Relaxed structures from a DFT study of an N vacancy near the interface of Si3N4 on the polar faces of Al0.25Ga0.75N

They can include metastable forms and reference structures, such as a clean host or a free molecule. Learned potentials proposed many of the starting structures, and made any amorphous part.

A periodic cell (Al20Ga55H21N145Si50, charge -1), relaxed in r2SCAN:
291
Lattice="11.4786 0 0 -0.4415 11.4701 0 -0.3003 -0.2072 23.7841" pbc="T T T"
H 7.257 10.321 0.006
N 10.198 1.205 0.464
N 0.042 6.631 0.54
N 9.179 4.414 0.674
N 6.989 1.981 0.78
N 3.832 2.715 0.83
N 0.753 3.522 0.831
N 6.092 5.029 0.771
N 2.119 8.898 0.836
N 10.557 9.681 0.813
N 4.31 11.07 0.768
N 1.632 0.416 0.937
N 3.097 5.805 0.942
N 8.299 7.372 0.91
N 5.237 8.041 0.906
N 7.464 10.423 0.99
Ga 8.743 2.498 1.231
Al 0.401 1.679 1.348
Ga 10.135 7.857 1.326
Al 9.244 10.972 1.301
Ga 6.536 0.278 1.42
Ga 3.358 0.891 1.425
Ga 5.686 3.189 1.393
Ga 10.954 4.872 1.396
Ga 7.836 5.572 1.443
Al 4.759 6.267 1.448
Ga 1.787 7.048 1.376
Al 0.832 10.188 1.408
Ga 2.578 4.095 1.454
Ga 6.983 8.634 1.533
Ga 3.894 9.329 1.491
N 8.779 2.513 3.246
N 9.214 10.936 3.222
N 0.345 1.753 3.266
N 10.953 4.843 3.307
N 10.088 7.841 3.286
N 0.845 10.074 3.318
N 6.514 0.203 3.366
N 3.476 0.951 3.375
N 5.648 3.318 3.351
N 2.562 4.055 3.401
N 7.813 5.545 3.365
N 4.809 6.327 3.369
N 1.72 7.111 3.369
N 6.933 8.612 3.441
N 3.879 9.318 3.417
Ga 1.669 0.442 3.922
Ga 10.084 1.238 3.941
Ga 6.985 2.012 3.928
Al 3.024 5.827 3.929
Ga 10.53 9.648 3.929
Ga 3.887 2.75 3.986
Ga 0.789 3.515 3.969
Ga 9.19 4.283 3.951
Al 6.072 5.053 3.97
Ga -0.05 6.607 3.993
Ga 8.317 7.341 3.975
Al 5.2 8.076 4.01
Al 2.117 8.854 4
Ga 7.443 10.433 3.968
Ga 4.328 11.142 4.03
N 1.666 0.453 5.895
N 10.074 1.218 5.893
N 6.964 1.954 5.896
N 3.868 2.744 5.926
N 0.747 3.541 5.921
N 9.231 4.295 5.898
N 6.079 5.037 5.851
N 2.967 5.842 5.851
N -0.059 6.555 5.939
N 8.31 7.355 5.907
N 5.165 8.126 5.886
N 2.132 8.848 5.902
N 10.509 9.646 5.878
N 7.402 10.452 5.919
N 4.344 11.126 5.979
Al 6.523 0.209 6.53
Ga 8.739 2.492 6.515
Ga 5.642 3.253 6.535
Ga 2.542 4.045 6.529
Al 10.957 4.803 6.536
Ga 7.846 5.551 6.497
Ga 4.746 6.314 6.516
Al 1.686 7.09 6.508
Ga 10.086 7.87 6.541
Ga 6.951 8.639 6.506
Al 3.865 9.362 6.521
Ga 3.425 0.959 6.569
Ga 0.358 1.735 6.57
Ga 0.795 10.14 6.569
Ga 9.191 10.908 6.56
N 6.502 0.21 8.429
N 8.727 2.49 8.449
N 10.958 4.797 8.428
N 7.786 5.54 8.422
N 1.674 7.088 8.398
N 6.906 8.62 8.441
N 3.884 9.326 8.404
N 3.382 0.992 8.529
N 0.383 1.699 8.536
N 5.592 3.274 8.488
N 2.575 3.997 8.483
N 4.786 6.307 8.468
N 10.061 7.907 8.472
N 0.792 10.183 8.544
N 9.189 10.899 8.512
Ga 9.165 4.305 9.035
Ga 8.277 7.347 9.023
Al 5.18 8.081 9.022
Ga 10.054 1.228 9.127
Ga 6.949 1.993 9.093
Al 3.858 2.75 9.113
Al 6.067 5.025 9.052
Ga 2.978 5.804 9.096
Ga -0.104 6.614 9.088
Ga 2.116 8.855 9.114
Ga 7.396 10.402 9.084
Ga 4.274 11.128 9.067
Al 1.674 0.447 9.188
Ga 0.803 3.521 9.155
Ga 10.51 9.653 9.26
N 9.145 4.302 10.94
N 6.067 4.989 10.94
N 8.266 7.357 10.908
N 5.149 8.075 10.9
N 3.855 2.757 11.01
N 2.909 5.831 11.037
N -0.109 6.68 11.005
N 7.394 10.407 11.035
N 4.225 11.044 11.003
N 1.639 0.448 11.114
N 10.03 1.294 11.068
N 6.999 1.975 11.055
N 0.779 3.498 11.14
N 2.144 8.813 11.068
N 10.496 9.706 11.3
Ga 6.922 8.589 11.532
Ga 6.431 0.161 11.58
Al 8.743 2.585 11.593
Ga 5.626 3.22 11.633
Ga 10.913 4.872 11.579
Ga 7.805 5.601 11.581
Ga 4.727 6.263 11.565
Al 1.611 7.086 11.646
Al 3.889 9.264 11.605
Ga 3.436 0.961 11.722
Al 0.31 1.718 11.675
Ga 2.559 4.054 11.82
Ga 9.089 11.022 11.782
Ga 9.943 7.862 11.896
Ga 0.898 10.098 11.882
H 3.72 1.114 13.293
H 0.185 1.552 13.258
N 6.081 0.003 13.41
N 8.861 2.98 13.392
N 10.625 5.285 13.39
N 6.904 8.312 13.418
N 7.973 5.786 13.504
N 4.943 6.1 13.463
N 1.448 7.168 13.501
N 4.056 8.7 13.553
N 5.577 3.135 13.714
N 2.956 4.191 13.702
N 9.007 0.012 13.785
Si 8.378 7.458 13.836
N 1.577 9.81 13.791
H 6.559 3.376 13.905
Si 9.129 4.62 13.928
H 4.282 9.634 13.935
Si 5.465 7.603 14.038
Si 4.55 4.627 14.233
Si 0.275 6.195 14.281
Si 2.403 8.346 14.299
Si 5.597 1.34 14.436
H 0.409 2.671 14.372
H 9.329 11.034 14.355
H 1.104 5.064 14.542
Si 6.951 11.186 14.465
Si 8.797 1.747 14.559
N 7.23 1.378 15.141
Si 0.939 10.607 15.086
Si 2.147 3.883 15.197
N 1.663 0.776 15.323
N 0.58 3.104 15.293
N 10.715 10.765 15.461
N 9.159 4.362 15.61
N 8.575 7.912 15.578
N 3.43 2.744 15.748
N 5.728 7.648 15.747
N 4.696 0.446 15.774
N 10.005 1.83 15.782
N 6.618 10.171 15.769
N -0.289 6.702 15.876
Si 0.012 0.984 16.024
N 4.763 4.835 15.962
N 2.833 8.032 16
Si 3.095 1.171 16.149
Si 10.528 3.453 16.067
H 9.03 5.17 16.203
Si 7.104 8.582 16.232
N 2.003 5.162 16.454
Si 9.886 7.58 16.665
Si 4.407 7.926 16.746
N 1.279 10.015 16.73
Si 4.619 3.333 16.848
Si 5.303 10.849 16.767
H 6.477 2.01 16.889
Si 3.532 5.363 17.121
Si 0.525 5.695 17.095
Si -0.381 10.298 17.082
Si 2.513 9.163 17.424
N 4.264 9.572 17.378
N 11.015 4.207 17.509
N 5.787 2.351 17.567
H 6.826 6.051 17.67
N 10.33 8.955 17.706
N -0.109 0.406 17.804
N 2.643 1.347 17.798
N 9.414 6.482 17.903
N 6.894 0.108 18.017
N 4.124 6.706 17.97
N 7.138 8.76 17.966
N 3.637 3.977 18.118
H 2.039 0.634 18.178
H 8.764 2.145 18.461
N 0.612 6.755 18.476
Si 7.952 6.02 18.615
Si 7.427 10.356 18.698
Si 2.723 2.732 18.798
Si 10.049 3.891 18.941
Si 5.983 1.28 18.997
N 9.615 2.214 19.017
Si 10.396 0.712 19.229
N 8.363 4.464 19.197
Si 10.563 6.523 19.215
N 2.139 8.848 19.178
N 9.032 10.683 19.31
Si 10.158 9.306 19.421
Si 6.533 8.141 19.539
Si 4.305 6.306 19.693
N 5.023 -0.038 19.809
N 1.32 3.048 19.802
Si 1.62 7.284 19.807
N 3.801 2.315 20.041
N 10.927 4.995 19.95
N 5.448 4.934 20.06
N 2.587 5.881 20.133
N 7.524 6.88 20.08
N 9.92 7.799 20.144
N 4.931 7.951 20.125
N 6.686 9.765 20.144
N 6.413 2.507 20.22
Si 7.115 4.085 20.293
N 2.171 0.326 20.366
N 0.004 9.901 20.399
Si 1.745 10.074 20.406
Si 1.135 4.666 20.463
Si 4.908 3.384 20.615
Si 4.818 9.755 20.638
Si 3.805 0.743 20.66
Si 1.153 1.61 20.89
H -0.369 10.707 20.916
N 11.013 0.953 20.975
Si 8.717 7.398 21.301
N 0.72 7.393 21.435
H 0.172 8.252 21.38
N 3.172 9.892 21.508
Si 7.292 10.104 21.75
N 8.391 0.294 21.986
N 7.361 4.341 22.038
N 0.789 4.841 22.183
N 9.559 6.051 22.21
N 8.232 8.761 22.171
N 5.564 10.161 22.244
H 7.582 0.842 22.303
N 4.094 0.942 22.342
Si 9.828 1.269 22.343
N 4.528 3.655 22.278
N 1.681 2.307 22.386
N 10.121 3.05 22.369
H 5.485 6.159 22.414
Si -0.151 6.254 22.499
Si 8.97 4.422 22.683
Si 5.776 4.763 22.799
Si 4.074 10.826 22.801
Si 3.437 2.418 22.889
Si 0.384 3.358 22.89
H 1.889 8.667 23.598
H 10.2 9.448 23.573
H 7.946 7.317 23.681
H 4.964 7.887 23.668

A periodic cell (Al20Ga55H21N145Si50, net moment 1 μB), relaxed in r2SCAN:
291
Lattice="11.4786 0 0 -0.4415 11.4701 0 -0.3003 -0.2072 23.7841" pbc="T T T"
H 7.248 10.328 0.016
N 10.19 1.199 0.473
N 0.038 6.628 0.535
N 9.17 4.407 0.676
N 6.983 1.981 0.785
N 3.826 2.714 0.829
N 0.745 3.52 0.832
N 6.085 5.028 0.763
N 2.115 8.899 0.84
N 10.552 9.68 0.819
N 4.299 11.076 0.772
N 1.626 0.417 0.945
N 3.093 5.805 0.944
N 8.296 7.372 0.914
N 5.234 8.042 0.909
N 7.458 10.423 1
Ga 8.735 2.498 1.239
Ga 10.132 7.856 1.327
Al 9.239 10.969 1.309
Ga 6.527 0.279 1.425
Ga 3.351 0.893 1.431
Al 0.395 1.679 1.354
Ga 5.68 3.191 1.393
Ga 10.946 4.871 1.395
Ga 7.83 5.572 1.442
Al 4.755 6.268 1.447
Ga 1.782 7.049 1.375
Al 0.828 10.188 1.413
Ga 2.571 4.096 1.453
Ga 6.978 8.633 1.54
Ga 3.891 9.331 1.494
N 9.213 10.94 3.23
N 0.343 1.758 3.272
N 8.777 2.519 3.252
N 10.951 4.849 3.309
N 10.088 7.843 3.29
N 0.844 10.078 3.325
N 6.513 0.209 3.373
N 3.475 0.957 3.38
N 5.647 3.325 3.353
N 2.56 4.06 3.403
N 7.812 5.55 3.367
N 4.809 6.332 3.372
N 1.719 7.115 3.372
N 6.934 8.616 3.45
N 3.879 9.322 3.421
Ga 1.667 0.447 3.92
Ga 10.082 1.244 3.942
Ga 6.983 2.019 3.928
Al 3.024 5.833 3.927
Ga 10.53 9.65 3.93
Ga 3.887 2.757 3.984
Ga 0.788 3.522 3.969
Ga 9.19 4.29 3.954
Al 6.073 5.06 3.972
Ga -0.049 6.611 3.995
Ga 8.318 7.345 3.978
Al 5.2 8.082 4.013
Al 2.118 8.857 4
Ga 7.442 10.438 3.971
Ga 4.327 11.147 4.031
N 1.668 0.462 5.896
N 10.075 1.23 5.897
N 6.968 1.966 5.899
N 3.873 2.755 5.927
N 0.75 3.553 5.926
N 9.235 4.308 5.907
N 6.086 5.05 5.859
N 2.973 5.852 5.856
N -0.055 6.565 5.948
N 8.315 7.366 5.917
N 5.17 8.137 5.894
N 2.138 8.855 5.907
N 10.513 9.653 5.884
N 7.405 10.462 5.926
N 4.347 11.134 5.983
Al 6.525 0.223 6.525
Ga 8.741 2.505 6.514
Ga 5.647 3.265 6.532
Ga 2.547 4.056 6.524
Al 10.962 4.814 6.54
Ga 7.853 5.563 6.502
Ga 4.751 6.326 6.516
Al 1.691 7.099 6.509
Ga 10.092 7.878 6.543
Ga 6.956 8.649 6.506
Al 3.868 9.372 6.524
Ga 3.429 0.968 6.561
Ga 0.361 1.745 6.561
Ga 0.802 10.147 6.561
Ga 9.197 10.919 6.553
N 6.507 0.232 8.427
N 10.967 4.812 8.444
N 7.801 5.563 8.44
N 1.681 7.1 8.407
N 3.89 9.338 8.415
N 3.39 1.004 8.522
N 0.388 1.712 8.531
N 8.734 2.511 8.456
N 5.602 3.295 8.488
N 2.585 4.013 8.484
N 4.799 6.326 8.476
N 10.072 7.918 8.488
N 6.917 8.638 8.455
N 0.802 10.188 8.54
N 9.199 10.916 8.511
Ga 9.172 4.318 9.039
Ga 8.29 7.37 9.026
Al 5.189 8.1 9.021
Ga 10.061 1.245 9.121
Ga 6.954 2.015 9.091
Al 3.87 2.76 9.104
Ga 0.818 3.526 9.141
Al 6.078 5.041 9.051
Ga 2.992 5.819 9.09
Ga -0.088 6.629 9.091
Ga 2.122 8.866 9.119
Ga 7.403 10.433 9.066
Ga 4.282 11.147 9.063
Al 1.682 0.456 9.167
Ga 10.522 9.674 9.244
N 6.096 5.016 10.944
N 8.29 7.402 10.94
N 5.174 8.107 10.918
N 3.869 2.765 10.996
N 9.162 4.328 10.965
N 2.941 5.85 11.034
N -0.089 6.689 11.036
N 7.402 10.451 11.022
N 4.239 11.066 11.005
N 1.639 0.448 11.078
N 10.035 1.314 11.066
N 7.009 2.004 11.056
N 0.796 3.505 11.141
N 2.152 8.815 11.089
N 10.515 9.735 11.3
Ga 10.94 4.873 11.533
Ga 6.943 8.645 11.481
Ga 6.431 0.214 11.571
Al 8.751 2.596 11.608
Ga 5.631 3.24 11.649
Ga 7.826 5.636 11.568
Ga 4.757 6.288 11.554
Al 3.893 9.294 11.599
Ga 3.423 0.975 11.719
Al 0.324 1.711 11.657
Al 1.651 7.077 11.678
Ga 2.592 4.061 11.79
Ga 9.104 11.049 11.78
Ga 9.992 7.934 11.885
Ga 0.915 10.124 11.878
H 0.208 1.492 13.231
H 3.544 1.038 13.275
N 6.167 -0.026 13.431
N 8.872 2.961 13.414
N 10.774 5.187 13.455
N 8.115 5.924 13.485
N 5.05 6.174 13.453
N 6.902 8.638 13.494
N 1.502 7.077 13.566
N 4.031 8.741 13.573
N 5.566 3.177 13.666
N 2.975 4.315 13.653
N 8.922 -0.117 13.783
N 1.53 9.782 13.823
H 6.543 3.371 13.912
H -0.06 4.489 13.882
Si 9.097 4.606 13.946
Si 8.468 7.6 13.871
H 4.191 9.684 13.965
Si -0.104 6.777 14.119
Si 5.436 7.688 14.073
Si 6.93 10.47 14.131
Si 4.593 4.667 14.196
H 0.454 2.638 14.277
Si 2.391 8.334 14.336
H 9.258 10.945 14.345
Si 5.781 1.252 14.558
Si 8.693 1.685 14.611
N 0.557 3.387 14.976
Si 2.191 3.891 15.105
Si 0.9 10.598 15.113
N 7.203 1.639 15.325
N 1.525 0.799 15.367
N 10.676 10.626 15.53
N 9.209 4.366 15.605
N 8.565 7.977 15.609
N 10.074 1.819 15.717
N 3.376 2.73 15.697
N 4.673 0.422 15.757
N 5.732 7.645 15.764
N 6.602 10.153 15.766
N 4.727 4.83 15.934
N -0.343 6.782 15.862
Si 10.598 3.441 15.989
N 2.838 8.043 16.014
Si -0.121 0.801 16.107
Si 3.037 1.167 16.125
N 1.964 5.24 16.241
H 9.104 5.152 16.23
Si 7.086 8.583 16.307
Si 9.85 7.602 16.718
Si 4.555 3.329 16.825
Si 4.403 7.922 16.766
N 1.31 10.024 16.752
Si 5.31 10.863 16.755
H 6.433 2.083 16.902
Si 3.462 5.381 17.044
Si 0.517 5.715 17.01
Si -0.342 10.206 17.156
N 11.069 4.183 17.445
N 4.283 9.566 17.393
Si 2.539 9.169 17.455
N 5.691 2.342 17.585
H 6.811 6.044 17.676
N -0.144 0.321 17.847
N 2.615 1.338 17.779
N 10.335 8.911 17.789
N 9.395 6.448 17.898
N 4.077 6.686 17.949
N 6.877 0.098 18.027
N 3.505 3.996 18.043
N 7.139 8.745 18.008
H 2.056 0.603 18.183
H 8.773 2.114 18.427
N 0.615 6.727 18.435
Si 7.934 5.987 18.625
Si 7.397 10.351 18.736
Si 2.68 2.724 18.779
Si 10.061 3.867 18.889
Si 5.937 1.267 18.992
N 9.632 2.19 18.97
N 8.359 4.426 19.174
Si 10.566 6.5 19.198
N 2.117 8.839 19.186
Si 10.368 0.679 19.269
N 8.998 10.657 19.36
Si 10.129 9.284 19.492
Si 6.515 8.112 19.574
Si 4.283 6.265 19.672
N 4.991 -0.064 19.807
N 1.295 3.018 19.805
Si 1.611 7.257 19.791
N 10.924 4.965 19.911
N 3.798 2.307 19.992
N 5.432 4.896 20.015
N 2.571 5.851 20.122
N 7.511 6.846 20.09
N 4.906 7.915 20.119
N 6.407 2.47 20.224
N 9.908 7.755 20.154
N 6.65 9.742 20.166
Si 7.116 4.041 20.28
N 2.15 0.31 20.36
Si 1.729 10.056 20.433
Si 1.122 4.642 20.455
N -0.017 9.878 20.454
Si 3.783 0.741 20.644
Si 4.901 3.362 20.607
Si 4.792 9.736 20.649
Si 1.133 1.591 20.898
N 10.992 0.933 20.989
H -0.378 10.694 20.964
Si 8.706 7.359 21.313
N 0.712 7.361 21.413
H 0.174 8.227 21.372
N 3.149 9.869 21.526
Si 7.27 10.082 21.768
N 8.374 0.271 22.007
N 7.352 4.319 22.025
N 0.772 4.821 22.17
N 9.553 6.021 22.209
N 8.217 8.733 22.166
H 7.566 0.818 22.328
N 4.075 0.936 22.327
N 4.516 3.642 22.265
N 5.54 10.142 22.257
Si 9.809 1.252 22.366
N 1.668 2.291 22.388
N 10.106 3.03 22.374
H 5.477 6.14 22.388
Si -0.158 6.236 22.495
Si 8.958 4.399 22.683
Si 5.768 4.749 22.79
Si 4.055 10.823 22.805
Si 3.425 2.41 22.89
Si 0.37 3.343 22.89
H 1.889 8.671 23.603
H 10.201 9.449 23.579
H 7.939 7.325 23.687
H 4.963 7.895 23.672

A periodic cell (Al20Ga55H21N145Si50, charge +3), relaxed in HSE06:
291
Lattice="11.4786 0 0 -0.4415 11.4701 0 -0.3003 -0.2072 23.7841" pbc="T T T"
H 7.367 10.286 0.028
N 10.201 1.194 0.481
N 0.038 6.631 0.553
N 9.173 4.405 0.684
N 6.999 1.979 0.801
N 3.84 2.714 0.832
N 6.093 5.026 0.767
N 10.573 9.678 0.846
N 4.308 11.083 0.757
N 0.75 3.518 0.852
N 8.316 7.371 0.938
N 5.256 8.043 0.926
N 2.132 8.897 0.858
N 1.645 0.413 0.969
N 3.106 5.805 0.979
N 7.487 10.414 1.019
Ga 8.748 2.495 1.251
Al 9.265 10.965 1.339
Ga 6.55 0.269 1.411
Ga 3.372 0.893 1.441
Al 0.412 1.673 1.366
Ga 5.696 3.188 1.402
Ga 10.953 4.869 1.408
Ga 1.796 7.051 1.385
Ga 10.147 7.859 1.357
Al 0.85 10.187 1.436
Ga 2.586 4.092 1.464
Ga 7.839 5.573 1.452
Al 4.771 6.27 1.462
Ga 3.913 9.333 1.494
Ga 6.997 8.627 1.563
N 0.373 1.754 3.284
N 8.809 2.513 3.262
N 10.979 4.846 3.324
N 10.119 7.84 3.32
N 0.877 10.074 3.348
N 9.248 10.934 3.258
N 6.547 0.202 3.369
N 3.514 0.954 3.389
N 5.681 3.32 3.363
N 2.593 4.05 3.414
N 7.844 5.547 3.381
N 4.846 6.327 3.386
N 1.749 7.111 3.389
N 3.918 9.322 3.426
N 6.969 8.61 3.474
Ga 1.707 0.447 3.911
Ga 10.115 1.243 3.945
Ga 7.016 2.009 3.922
Al 3.061 5.826 3.915
Ga 10.566 9.645 3.943
Ga 3.925 2.753 3.986
Ga 0.822 3.517 3.963
Ga 9.219 4.283 3.954
Al 6.107 5.053 3.978
Ga -0.014 6.607 4
Ga 8.35 7.339 3.99
Al 5.233 8.078 4.017
Al 2.161 8.854 3.998
Ga 7.47 10.435 3.97
Ga 4.367 11.142 4.032
N 1.724 0.459 5.897
N 10.123 1.227 5.907
N 7.018 1.958 5.909
N 3.928 2.749 5.937
N 0.804 3.539 5.928
N 9.28 4.297 5.915
N 6.139 5.04 5.873
N 3.03 5.84 5.855
N 8.366 7.358 5.947
N 5.218 8.127 5.907
N 2.194 8.852 5.909
N 10.562 9.647 5.914
N 7.448 10.456 5.933
N -0.004 6.559 5.97
N 4.399 11.129 5.994
Al 6.576 0.217 6.527
Ga 3.483 0.963 6.55
Ga 0.415 1.731 6.546
Ga 8.788 2.497 6.511
Ga 5.701 3.254 6.527
Ga 2.601 4.047 6.505
Al 11.014 4.793 6.513
Ga 7.903 5.548 6.494
Ga 4.804 6.315 6.505
Al 1.759 7.093 6.479
Ga 10.145 7.87 6.538
Ga 6.998 8.649 6.492
Al 3.923 9.367 6.518
Ga 0.868 10.149 6.532
Ga 9.233 10.921 6.533
N 6.576 0.222 8.447
N 11.037 4.781 8.425
N 1.775 7.094 8.386
N 3.954 9.332 8.421
N 3.46 1 8.526
N 0.452 1.687 8.533
N 8.797 2.506 8.471
N 5.676 3.283 8.504
N 2.652 4.001 8.481
N 7.873 5.544 8.456
N 4.87 6.31 8.483
N 10.148 7.903 8.545
N 6.974 8.631 8.458
N 0.888 10.192 8.533
N 9.238 10.92 8.507
Ga 9.254 4.302 9.022
Al 6.146 5.027 9.045
Ga 0.035 6.57 8.983
Ga 8.317 7.355 8.967
Al 5.248 8.088 9.009
Ga 4.348 11.141 9.043
Ga 10.124 1.242 9.104
Ga 7.024 2.001 9.095
Al 3.942 2.752 9.08
Ga 0.889 3.495 9.099
Ga 3.07 5.803 9.066
Ga 2.193 8.856 9.1
Ga 10.603 9.733 9.127
Ga 7.454 10.414 9.079
Al 1.764 0.457 9.159
N 8.375 7.386 10.933
N 5.243 8.083 10.912
N 3.957 2.76 10.994
N 9.287 4.323 10.977
N 6.197 5.011 10.968
N 3.01 5.828 11.026
N 0.051 6.632 10.974
N 4.306 11.056 10.996
N 1.738 0.444 11.104
N 10.11 1.287 11.06
N 7.097 1.989 11.09
N 0.866 3.474 11.107
N 2.215 8.803 11.089
N 7.462 10.404 11.063
Ga 10.16 7.901 11.222
N 10.584 9.737 11.297
Ga 11.07 4.852 11.526
Ga 7.946 5.602 11.518
Ga 4.823 6.271 11.531
Ga 6.997 8.601 11.531
Ga 6.501 0.175 11.593
Al 0.395 1.693 11.638
Al 8.849 2.584 11.592
Ga 5.718 3.23 11.625
Al 3.965 9.284 11.565
Ga 3.533 0.97 11.678
Ga 2.642 4.032 11.717
Al 1.751 7.071 11.678
Ga 9.142 11.044 11.769
Ga 0.995 10.121 11.873
H 0.269 1.476 13.215
H 3.867 1.17 13.303
N 6.082 -0.009 13.419
N 9.051 2.993 13.403
N 8.434 5.869 13.431
N 6.901 8.224 13.433
N 11.096 5.121 13.54
N 4.992 6.102 13.454
N 2.888 4.243 13.62
N 1.623 7.129 13.579
N 4.097 8.767 13.553
N 5.542 3.169 13.717
N 9.014 0.034 13.812
H 0.106 4.243 13.775
N 1.566 9.815 13.813
H 4.382 9.704 13.892
H 6.499 3.405 13.994
Si 9.392 4.577 13.968
Si 5.396 7.626 14.05
Si 4.492 4.641 14.174
Si 8.047 7.275 14.169
Si 2.481 8.428 14.318
Si 5.518 1.339 14.402
H 0.418 2.444 14.385
H 9.304 11.021 14.376
Si 6.943 11.255 14.49
Si 8.828 1.757 14.573
Si 0.658 6.237 14.607
N 7.221 1.449 15.09
N 0.549 3.203 15.066
Si 2.161 3.727 15.057
Si 0.888 10.56 15.124
N 1.515 0.751 15.391
N 10.668 10.592 15.549
N 9.281 4.333 15.621
N 3.374 2.678 15.663
N 8.526 7.91 15.658
N 4.641 0.442 15.768
N 10.05 1.778 15.818
N 5.73 7.657 15.751
N 6.595 10.215 15.775
N 4.575 4.861 15.896
N -0.339 6.737 15.922
N 1.741 5.302 15.985
N 2.843 8.006 15.992
Si 10.619 3.367 16.09
Si -0.12 0.756 16.158
Si 3.011 1.128 16.163
H 9.152 5.101 16.267
Si 7.043 8.659 16.3
N 1.298 9.966 16.749
Si 4.43 3.384 16.836
Si 9.853 7.572 16.762
Si 4.401 7.925 16.763
Si 5.263 10.883 16.785
H 6.329 2.155 16.919
Si 3.31 5.473 16.934
Si 0.388 5.657 17.144
Si -0.343 10.17 17.181
N 4.255 9.563 17.371
N 11.071 4.127 17.531
Si 2.524 9.131 17.485
N 5.589 2.409 17.578
H 6.833 6.04 17.659
N 2.538 1.371 17.779
N 10.312 8.884 17.798
N -0.144 0.282 17.875
N 3.247 4.062 17.924
N 9.418 6.403 17.923
N 3.976 6.695 17.921
N 6.822 0.153 18.021
N 7.102 8.785 17.993
H 2.013 0.627 18.214
N 0.606 6.697 18.489
H 8.704 2.104 18.601
Si 7.93 5.977 18.643
Si 7.35 10.389 18.735
Si 2.59 2.751 18.785
Si 5.851 1.307 19.001
N 9.631 2.171 19.008
Si 10.036 3.843 18.985
N 8.345 4.415 19.197
N 2.093 8.826 19.195
Si 10.363 0.657 19.309
Si 10.55 6.498 19.276
N 8.965 10.657 19.349
Si 10.09 9.286 19.505
Si 6.493 8.127 19.566
Si 4.249 6.266 19.66
N 4.94 -0.053 19.775
Si 1.601 7.255 19.845
N 3.802 2.329 19.907
N 1.256 3.024 19.85
N 5.393 4.898 19.969
N 10.906 4.962 19.962
N 7.489 6.854 20.075
N 4.877 7.919 20.072
N 6.373 2.487 20.214
N 2.559 5.852 20.157
N 9.869 7.765 20.176
N 6.612 9.76 20.152
N 2.118 0.328 20.345
Si 7.085 4.049 20.297
N -0.038 9.881 20.434
Si 1.708 10.07 20.43
Si 1.11 4.65 20.511
Si 3.747 0.764 20.623
Si 4.87 3.378 20.605
Si 4.758 9.752 20.639
Si 1.106 1.587 20.934
N 10.978 0.908 21.02
H -0.4 10.683 20.967
Si 8.665 7.362 21.335
N 0.673 7.355 21.414
H 0.136 8.22 21.364
N 3.123 9.888 21.507
Si 7.232 10.096 21.765
N 8.357 0.271 22.021
N 7.332 4.325 22.025
N 0.755 4.827 22.209
N 9.527 6.027 22.222
N 8.158 8.735 22.161
N 5.507 10.158 22.229
H 7.553 0.823 22.337
N 4.056 0.955 22.298
N 4.49 3.651 22.255
Si 9.795 1.241 22.401
N 1.657 2.296 22.405
N 10.097 3.024 22.384
H 5.449 6.131 22.377
Si -0.186 6.236 22.528
Si 8.944 4.396 22.697
Si 5.75 4.748 22.802
Si 4.037 10.842 22.793
Si 3.414 2.416 22.901
Si 0.353 3.341 22.917
H 1.897 8.679 23.623
H 10.234 9.458 23.608
H 7.96 7.324 23.714
H 4.993 7.885 23.691
